Relaxed structures from a DFT study of Ce in place of Hf at the head-to-tail 90° domain wall on (011) in polar orthorhombic (Pca21) HfO2

They can include metastable forms and reference structures, such as a clean host or a free molecule. Learned potentials proposed many of the starting structures, and made any amorphous part.

The defect with the wall at one place (CeHf87O176), relaxed in r2SCAN+rVV10:
264
Lattice="7.1141 5.2312 0 0 10.4624 0 3.5564 -0.0795 39.3342" pbc="T T T"
O 1.442 3.362 0.305
O 1.442 8.593 0.305
O 4.865 3.72 0.774
O 1.606 6.046 0.82
O 4.865 8.952 0.774
O 1.606 11.278 0.82
Hf 6.681 7.948 0.864
Hf 6.681 13.179 0.864
Hf 3.165 2.46 0.962
O 5.038 6.357 1.008
Hf 3.165 7.691 0.962
O 5.038 11.588 1.008
O 6.785 9.682 2.131
O 6.785 14.913 2.131
O 2.953 4.052 2.506
O 2.953 9.283 2.506
Hf 4.836 5.032 2.624
O 7.163 7.095 2.618
Hf 4.836 10.263 2.624
O 7.163 12.326 2.618
Hf 1.331 5.392 2.775
O 3.195 6.65 2.774
Hf 1.331 10.623 2.775
O 3.195 11.881 2.774
O 4.959 8.531 3.866
O 4.959 13.763 3.866
O 1.149 3.801 4.343
O 1.149 9.032 4.343
Hf 3.002 2.769 4.411
O 5.438 5.912 4.352
Hf 3.002 8 4.411
O 5.439 11.143 4.352
O 1.425 1.201 4.622
O 1.425 6.433 4.622
Hf 6.655 7.666 4.56
Hf 6.656 12.898 4.56
O 3.181 4.516 5.622
O 3.181 9.747 5.622
O 3.679 7.14 6.118
O 6.458 9.233 6.122
O 3.679 12.371 6.118
O 6.458 14.464 6.122
Hf 1.204 5.042 6.197
Hf 1.204 10.274 6.197
Hf 4.871 5.384 6.322
Hf 4.871 10.615 6.321
O 6.739 6.609 6.404
O 6.74 11.84 6.404
O 1.394 3.291 7.397
O 1.394 8.523 7.397
O 4.666 3.82 7.899
O 1.905 5.904 7.897
O 4.666 9.052 7.899
O 1.905 11.135 7.897
Hf 6.522 8.002 7.977
Hf 6.523 13.233 7.977
Hf 3.087 2.431 8.099
Hf 3.087 7.662 8.099
O 4.949 6.439 8.181
O 4.949 11.67 8.18
O 6.723 4.526 9.168
O 6.723 9.758 9.168
O 2.879 3.994 9.676
O 7.232 7.142 9.673
O 2.879 9.225 9.676
O 7.232 12.374 9.674
Hf 4.735 5.047 9.752
Hf 4.734 10.279 9.75
Hf 1.302 5.385 9.875
Hf 1.302 10.616 9.875
O 3.163 6.609 9.96
O 3.165 11.84 9.959
O 4.938 3.291 10.944
O 4.938 8.523 10.942
O 5.445 5.906 11.449
Hf 2.949 2.769 11.529
O 1.091 3.823 11.451
Hf 2.949 8.001 11.528
O 1.093 9.056 11.453
O 5.446 11.138 11.45
O 1.378 1.21 11.734
O 1.376 6.44 11.736
Hf 6.628 7.662 11.65
Hf 6.631 12.897 11.653
O 3.15 4.526 12.716
O 3.154 9.758 12.719
O 3.654 1.912 13.23
O 6.424 4 13.23
O 3.658 7.143 13.225
O 6.421 9.226 13.232
Hf 8.277 10.279 13.303
Hf 8.281 15.516 13.306
Hf 4.839 5.385 13.431
Hf 4.843 10.621 13.423
O 6.706 6.607 13.511
O 6.703 11.842 13.514
O 1.362 3.292 14.504
O 1.364 8.534 14.497
O 1.868 0.675 15.013
O 4.636 3.824 15.002
O 1.875 5.899 14.996
O 4.641 9.047 15.007
Hf 6.495 7.988 15.079
Hf 6.493 13.237 15.081
Hf 3.054 2.44 15.217
Hf 3.046 7.661 15.207
O 4.916 6.441 15.288
O 4.914 11.675 15.292
O 6.677 4.508 16.325
O 6.677 9.719 16.323
O 7.242 12.38 16.748
O 2.858 4.003 16.779
O 7.17 7.125 16.79
O 2.877 9.217 16.793
Hf 4.696 10.281 16.833
Hf 4.695 5.062 16.872
Hf 8.388 5.368 17.001
Hf 8.38 10.607 16.991
O 3.111 1.38 17.083
O 3.12 6.623 17.061
O 4.862 3.342 18.115
O 4.862 8.668 18.297
O 5.425 11.254 18.436
O 8.243 14.255 18.532
O 5.29 6.003 18.557
O 8.252 9.033 18.552
Hf 2.916 2.745 18.673
Hf 2.903 7.94 18.683
Hf 6.611 12.96 18.738
Hf 6.609 7.692 18.77
O 8.46 11.627 18.849
O 8.425 6.394 18.863
O 3.139 4.4 20.086
O 2.97 9.551 20.126
O 6.431 4.084 20.19
O 6.611 9.214 20.347
O 3.424 1.825 20.419
O 3.474 7.019 20.424
Hf 8.177 5.054 20.495
Hf 8.314 10.312 20.505
Ce 4.847 10.497 20.494
Hf 4.852 5.365 20.588
O 6.562 6.68 20.578
O 6.651 11.944 20.571
O 8.517 8.598 21.814
O 8.413 13.826 21.796
O 5.035 3.692 22.206
O 8.3 6.031 22.268
Hf 3.154 7.853 22.349
O 5.003 8.827 22.303
O 8.42 11.29 22.275
Hf 3.239 2.66 22.362
Hf 6.765 7.684 22.392
Hf 6.708 12.889 22.43
O 4.838 6.283 22.45
O 4.872 11.593 22.524
O 3.133 4.385 23.634
O 3.097 9.627 23.583
O 6.929 4.021 23.976
O 6.946 9.262 23.956
O 2.732 1.802 24.099
Hf 5.062 5.01 24.09
O 2.775 7.027 24.123
Hf 5.046 10.2 24.083
Hf 8.555 5.349 24.231
O 6.708 6.633 24.214
O 6.757 11.845 24.225
Hf 8.579 10.572 24.251
O 4.948 3.25 25.331
O 4.944 8.495 25.359
O 4.495 5.873 25.835
O 8.749 8.978 25.81
O 4.48 11.1 25.815
O 8.755 14.21 25.805
Hf 6.896 7.949 25.878
Hf 6.901 13.182 25.877
Hf 3.253 2.388 26.026
O 8.469 6.376 26.086
Hf 3.253 7.619 26.052
O 8.487 11.607 26.099
O 6.728 4.459 27.1
O 6.73 9.694 27.1
O 3.452 3.954 27.589
O 6.242 7.089 27.593
O 3.446 9.188 27.598
O 6.236 12.319 27.588
Hf 8.701 4.995 27.665
Hf 8.704 10.221 27.672
Hf 5.043 5.333 27.799
Hf 5.041 10.565 27.787
O 3.169 1.331 27.867
O 3.173 6.558 27.884
O 8.52 8.474 28.876
O 8.518 13.705 28.873
Hf 3.389 2.718 29.447
O 5.244 3.767 29.372
O 8.013 5.855 29.37
O 5.245 9 29.37
O 8.01 11.086 29.371
Hf 3.389 7.953 29.454
Hf 6.826 7.614 29.573
O 4.963 11.617 29.647
Hf 6.826 12.845 29.569
O 4.968 6.389 29.655
O 3.193 4.472 30.644
O 3.193 9.703 30.648
O 9.806 7.089 31.147
O 9.804 12.32 31.149
O 7.031 3.948 31.151
Hf 5.178 5 31.225
O 7.031 9.18 31.152
Hf 5.178 10.233 31.223
Hf 8.614 5.334 31.349
Hf 8.615 10.565 31.349
O 6.755 6.561 31.433
O 6.753 11.793 31.43
O 4.985 3.251 32.433
O 4.985 8.482 32.431
O 4.481 5.859 32.923
O 8.815 8.999 32.921
O 4.482 11.091 32.922
O 8.815 14.23 32.922
Hf 6.968 7.946 33.005
Hf 6.968 13.176 33.004
Hf 3.292 2.389 33.128
Hf 3.292 7.622 33.129
O 8.544 6.387 33.21
O 8.543 11.618 33.21
O 6.777 4.44 34.261
O 6.777 9.671 34.261
O 3.476 3.955 34.699
O 6.275 7.068 34.697
O 3.476 9.186 34.699
O 6.275 12.3 34.697
Hf 8.762 5.01 34.785
Hf 8.761 10.241 34.785
Hf 5.068 5.317 34.909
Hf 5.068 10.549 34.908
O 3.238 1.343 34.98
O 3.238 6.574 34.98
O 8.589 8.517 36.04
O 8.589 13.748 36.041
O 5.179 3.725 36.484
O 8.162 5.925 36.474
O 5.179 8.956 36.484
O 8.162 11.156 36.474
Hf 3.402 2.666 36.593
Hf 3.402 7.897 36.594
Hf 6.856 7.663 36.662
Hf 6.857 12.894 36.662
O 5.01 6.334 36.769
O 5.01 11.565 36.769
O 6.988 4.046 38.115
O 6.988 9.277 38.115
O 10.322 9.555 38.054
O 10.322 14.786 38.055
O 9.964 6.965 38.316
O 9.964 12.196 38.316
Hf 5.214 5.001 38.376
Hf 5.214 10.232 38.376
Hf 8.593 5.31 38.476
O 6.889 6.662 38.466
Hf 8.593 10.541 38.476
O 6.889 11.893 38.466

The defect with the wall at one place (CeHf87O176), relaxed in r2SCAN+rVV10:
264
Lattice="7.1141 5.2312 0 0 10.4624 0 3.5564 -0.0795 39.3342" pbc="T T T"
O 1.427 3.362 0.304
O 1.427 8.593 0.304
O 4.848 3.722 0.772
O 1.593 6.045 0.82
O 4.848 8.954 0.772
O 1.593 11.277 0.82
Hf 6.665 7.95 0.863
Hf 6.665 13.181 0.863
Hf 3.149 2.46 0.962
O 5.022 6.359 1.007
Hf 3.149 7.691 0.962
O 5.022 11.59 1.007
O 6.769 9.684 2.129
O 6.769 14.915 2.129
O 2.938 4.052 2.506
O 2.938 9.283 2.506
Hf 4.821 5.033 2.623
O 7.149 7.096 2.617
Hf 4.821 10.264 2.623
O 7.149 12.328 2.617
Hf 1.316 5.392 2.775
O 3.18 6.65 2.774
Hf 1.316 10.623 2.775
O 3.18 11.881 2.774
O 4.945 8.532 3.864
O 4.945 13.763 3.864
O 1.135 3.802 4.341
O 1.135 9.033 4.341
O 5.426 11.144 4.35
Hf 2.988 2.77 4.41
O 5.426 5.913 4.35
Hf 2.988 8.001 4.41
O 1.411 1.202 4.621
O 1.411 6.434 4.621
Hf 6.642 7.667 4.558
Hf 6.642 12.899 4.559
O 3.168 4.517 5.62
O 3.169 9.749 5.62
O 3.667 7.141 6.117
O 6.445 9.233 6.121
O 3.666 12.372 6.116
O 6.445 14.465 6.121
Hf 1.191 5.043 6.197
Hf 1.191 10.274 6.196
Hf 4.858 5.385 6.321
Hf 4.858 10.616 6.32
O 6.726 6.609 6.403
O 6.727 11.841 6.402
O 1.382 3.292 7.394
O 1.382 8.523 7.394
O 4.654 3.822 7.897
O 1.894 5.904 7.895
O 4.654 9.053 7.897
O 1.894 11.136 7.895
Hf 6.511 8.003 7.975
Hf 6.511 13.234 7.976
Hf 3.076 2.432 8.097
Hf 3.075 7.663 8.097
O 4.937 6.44 8.179
O 4.938 11.671 8.178
O 6.712 4.527 9.165
O 6.712 9.759 9.165
O 2.867 3.994 9.674
O 7.222 7.143 9.671
O 2.867 9.225 9.674
Hf 4.723 10.279 9.748
O 7.223 12.375 9.671
Hf 4.723 5.047 9.75
Hf 1.291 5.386 9.874
Hf 1.291 10.617 9.873
O 3.152 6.609 9.958
O 3.154 11.84 9.957
O 4.928 3.29 10.939
O 4.928 8.522 10.937
O 1.079 3.825 11.45
O 5.437 5.905 11.447
O 5.438 11.137 11.447
Hf 2.938 2.772 11.527
Hf 2.938 8.003 11.527
O 1.082 9.058 11.45
Hf 6.618 7.662 11.648
O 1.368 1.211 11.733
O 1.367 6.441 11.735
Hf 6.621 12.897 11.65
O 3.141 4.529 12.711
O 3.145 9.763 12.712
O 3.651 1.915 13.225
O 6.41 3.996 13.225
O 3.653 7.146 13.223
O 6.407 9.223 13.227
Hf 8.266 10.277 13.301
Hf 8.27 15.514 13.305
Hf 4.832 5.386 13.428
Hf 4.835 10.622 13.419
O 6.698 6.606 13.508
O 6.697 11.84 13.511
O 1.357 3.285 14.488
O 1.361 8.524 14.476
O 1.868 0.673 15.008
O 4.622 3.827 15.003
O 1.873 5.897 14.996
O 4.621 9.051 15.007
Hf 6.485 7.994 15.075
Hf 6.487 13.24 15.076
Hf 3.048 2.435 15.208
Hf 3.038 7.655 15.202
O 4.909 6.444 15.285
O 4.91 11.678 15.286
O 6.68 4.537 16.262
O 6.679 9.75 16.261
O 2.838 3.999 16.777
O 7.174 7.146 16.787
O 2.839 9.211 16.792
Hf 4.687 10.272 16.823
O 7.247 12.403 16.752
Hf 4.696 5.054 16.863
Hf 8.369 5.387 16.995
Hf 8.364 10.619 16.983
O 3.119 1.372 17.079
O 3.134 6.608 17.065
O 4.886 3.317 18.073
O 4.877 8.616 18.198
O 5.487 11.201 18.43
O 8.175 9.063 18.545
O 8.143 14.298 18.532
Hf 2.892 2.781 18.635
O 5.387 5.93 18.562
Hf 2.875 7.974 18.642
Hf 6.593 7.661 18.783
O 8.456 11.673 18.844
Hf 6.601 12.93 18.755
O 8.43 6.438 18.86
O 3.105 4.511 19.881
O 2.953 9.667 19.909
O 3.522 1.931 20.361
O 6.383 3.996 20.35
O 3.595 7.131 20.36
O 6.527 9.161 20.387
Hf 8.178 5.058 20.468
Hf 8.283 10.3 20.456
Ce 4.801 10.525 20.487
Hf 4.805 5.371 20.574
O 6.623 6.613 20.636
O 6.703 11.877 20.623
O 8.399 13.802 21.727
O 8.447 8.597 21.773
O 4.699 3.776 22.14
O 8.784 5.993 22.155
O 4.766 8.914 22.243
O 8.862 11.199 22.154
Hf 3.028 7.703 22.346
Hf 6.542 7.898 22.295
Hf 6.479 13.166 22.28
Hf 3.046 2.479 22.371
O 4.875 6.347 22.431
O 4.899 11.657 22.515
O 6.683 4.352 23.729
O 2.929 4.091 23.825
O 2.909 9.343 23.755
O 6.707 9.578 23.774
O 7.005 6.971 24.031
O 7.081 12.238 23.996
Hf 4.698 5.051 24.061
Hf 4.7 10.255 24.063
O 2.974 1.471 24.16
Hf 8.416 5.339 24.171
O 3.015 6.716 24.153
Hf 8.431 10.578 24.166
O 4.911 3.312 25.322
O 4.892 8.553 25.35
O 8.597 8.904 25.804
O 4.739 11.233 25.837
O 8.605 14.141 25.78
O 4.722 5.994 25.851
Hf 6.778 7.91 25.897
Hf 6.783 13.132 25.882
Hf 3.185 2.418 25.983
O 8.414 6.312 26.038
Hf 3.183 7.633 26.002
O 8.429 11.54 26.034
O 6.681 4.402 27.148
O 6.68 9.639 27.161
O 3.398 4.002 27.533
O 3.392 9.234 27.537
Hf 8.628 4.989 27.648
O 6.294 7.049 27.645
O 6.302 12.279 27.638
Hf 8.63 10.215 27.652
O 3.156 1.372 27.795
Hf 5.02 5.34 27.804
O 3.152 6.596 27.812
Hf 5.016 10.576 27.795
O 8.506 8.484 28.895
O 8.504 13.716 28.893
Hf 3.35 2.718 29.435
O 5.202 3.751 29.367
O 8.03 5.866 29.376
Hf 3.349 7.952 29.44
O 5.2 8.983 29.368
O 8.028 11.096 29.379
O 4.93 6.384 29.649
Hf 6.809 7.621 29.587
O 4.928 11.614 29.642
Hf 6.811 12.849 29.583
O 3.174 4.463 30.652
O 3.173 9.695 30.654
O 7.005 3.957 31.149
O 9.798 7.088 31.144
O 7.005 9.189 31.15
O 9.796 12.319 31.146
Hf 5.149 4.998 31.224
Hf 5.149 10.23 31.222
Hf 8.598 5.334 31.348
Hf 8.599 10.565 31.348
O 6.733 6.563 31.43
O 6.731 11.794 31.429
O 4.968 3.253 32.44
O 4.968 8.485 32.439
O 4.464 5.861 32.923
O 8.793 8.997 32.92
O 4.464 11.091 32.922
O 8.793 14.229 32.92
Hf 6.947 7.947 33.006
Hf 6.947 13.178 33.005
Hf 3.272 2.391 33.127
Hf 3.273 7.623 33.128
O 8.526 6.387 33.206
O 8.525 11.618 33.207
O 6.76 4.44 34.264
O 6.76 9.671 34.265
O 3.456 3.957 34.698
O 6.26 7.067 34.697
O 3.456 9.188 34.699
O 6.26 12.298 34.697
Hf 8.742 5.011 34.784
Hf 8.742 10.242 34.784
Hf 5.05 5.317 34.909
Hf 5.05 10.549 34.908
O 3.221 1.345 34.978
O 3.221 6.576 34.978
O 8.571 8.519 36.041
O 8.572 13.75 36.041
O 5.16 3.724 36.483
O 8.148 5.927 36.474
O 5.16 8.955 36.483
O 8.148 11.159 36.474
Hf 3.383 2.666 36.593
Hf 3.383 7.897 36.594
Hf 6.839 7.664 36.662
Hf 6.839 12.895 36.662
O 4.993 6.334 36.768
O 4.993 11.565 36.767
O 6.971 4.049 38.112
O 6.971 9.28 38.112
O 10.305 9.554 38.056
O 10.305 14.785 38.056
O 9.95 6.964 38.316
O 9.95 12.195 38.316
Hf 5.197 5.001 38.375
Hf 5.197 10.233 38.375
Hf 8.576 5.311 38.476
O 6.874 6.664 38.465
Hf 8.576 10.542 38.476
O 6.873 11.895 38.465
